Relaxed point defects in TiNbP3O12 (R3c)

Each is one defect in a periodic cell, named by the atoms that it adds and removes. Nearby atoms may have rearranged, and its site needn't be the most stable one. Unless it was free, the lattice is the bulk crystal's, which may come from another functional.

One O vacancy (Nb8O95P24Ti8), relaxed in HSE06:
135
Lattice="-8.5865 -4.9574 7.3836 0 9.9148 7.3836 -8.5865 4.9574 -7.3836" pbc="T T T"
O -9.511 6.129 -3.824
Ti -4.301 2.486 -3.661
O -9.13 3.445 -3.737
O -6.975 5.194 -3.684
Ti -12.905 2.47 -3.638
Nb -8.611 4.979 -2.575
O -5.814 2.241 -2.479
O -12.416 3.933 -2.464
O -7.581 8.698 -2.522
O -7.614 3.681 -1.505
O -10.232 4.738 -1.547
O -7.999 6.463 -1.493
P -6.701 2.459 -1.265
P -11.746 4.593 -1.282
P -7.335 7.845 -1.302
O -5.851 7.666 -1.062
O -7.577 1.233 -1.044
O -12.335 5.965 -1.042
O -12.301 1.024 -0.054
O -3.832 0.99 -0.1
O -3.317 3.691 -0.09
O -7.986 8.462 -0.053
O -10.122 10.119 -0.106
O -7.607 11.161 -0.068
Ti -8.563 0.014 0.021
O -14.423 2.746 -0.044
O -5.871 2.748 -0.013
O -11.885 3.725 -0.025
Ti -12.887 7.438 0.031
Ti -4.295 7.435 0.02
Ti -8.577 14.79 0.013
Nb -12.867 2.486 1.148
Nb -4.258 2.469 1.15
Nb -8.59 9.914 1.118
O -7.018 -0.262 1.176
O -15.711 -0.207 1.248
O -9.11 1.488 1.184
O -13.891 6.233 1.186
O -5.291 6.228 1.183
O -11.329 7.158 1.179
O -4.844 8.916 1.175
O -9.636 13.739 1.221
O -2.62 2.194 2.063
O -9.248 11.435 2.115
O -13.868 1.189 2.176
O -5.252 1.182 2.206
P -1.024 1.978 2.183
O -11.265 2.262 2.186
O -13.486 3.981 2.199
O -4.861 3.984 2.201
O -9.587 8.645 2.174
O -6.986 9.717 2.183
P -14.764 -0.046 2.431
P -6.171 -0.045 2.406
P -9.735 2.127 2.398
P -14.136 5.374 2.403
P -5.534 5.363 2.396
P -10.465 7.385 2.395
P -5.458 9.556 2.397
P -9.858 12.824 2.417
O -13.898 -1.273 2.597
O -0.511 3.409 2.576
O -9.158 3.504 2.646
O -15.618 5.191 2.635
O -7.019 5.174 2.628
O -9.558 6.201 2.646
O -5.319 -1.268 2.685
O -4.861 10.924 2.653
O -11.341 12.673 2.678
O -9.17 -1.459 3.637
O -7.042 0.261 3.631
O -9.565 1.248 3.644
Ti -0.031 4.859 3.647
O -13.467 5.979 3.645
O -4.888 5.978 3.647
O -2.731 7.639 3.607
O -11.322 7.667 3.638
O -13.853 8.681 3.635
O -5.272 8.672 3.639
Ti -8.57 4.968 3.72
O -12.333 -0.975 4.833
Nb -8.59 0.01 4.822
O -1.571 4.63 4.818
O -16.677 6.429 4.845
Nb -12.88 7.443 4.825
Nb -4.276 7.433 4.815
O -5.887 -2.846 4.906
O -7.574 3.75 4.865
O -10.125 4.712 4.879
O -8.001 6.442 4.86
O -11.869 11.184 4.871
O -3.244 11.198 4.857
O -3.288 6.133 5.845
O -14.516 7.249 5.848
O -3.583 8.925 5.84
O -7.581 -1.268 5.867
O -10.196 -0.206 5.87
O -7.973 1.504 5.881
O -11.901 6.157 5.879
O -5.873 7.242 5.896
O -12.257 8.937 5.882
P -2.409 4.873 6.05
P -16.035 7.046 6.047
P -6.716 -2.523 6.125
P -11.725 -0.36 6.072
P -7.336 2.9 6.089
P -11.003 4.909 6.09
P -7.404 7.084 6.091
P -11.619 10.334 6.095
P -3.05 10.355 6.094
O -12.322 1.006 6.331
O -5.853 2.729 6.341
O -11.896 3.708 6.319
O -3.31 3.689 6.325
O -16.647 8.439 6.316
O -8.009 8.452 6.329
O -10.136 10.17 6.339
O -7.662 -3.663 6.48
O -1.572 10.281 6.46
O -8.014 3.505 7.323
O -10.159 5.188 7.342
O -7.608 6.197 7.327
O -11.317 2.217 8.528
Nb -8.593 4.962 8.519
O -4.827 3.967 8.56
O -9.584 8.715 8.56
O -9.552 3.645 9.563
O -6.978 4.751 9.564
O -9.216 6.458 9.568
P -10.455 2.398 9.754
P -5.452 4.604 9.777
P -9.846 7.862 9.775
O -9.59 1.178 9.982
O -4.859 5.976 10.024
O -11.332 7.696 10.014
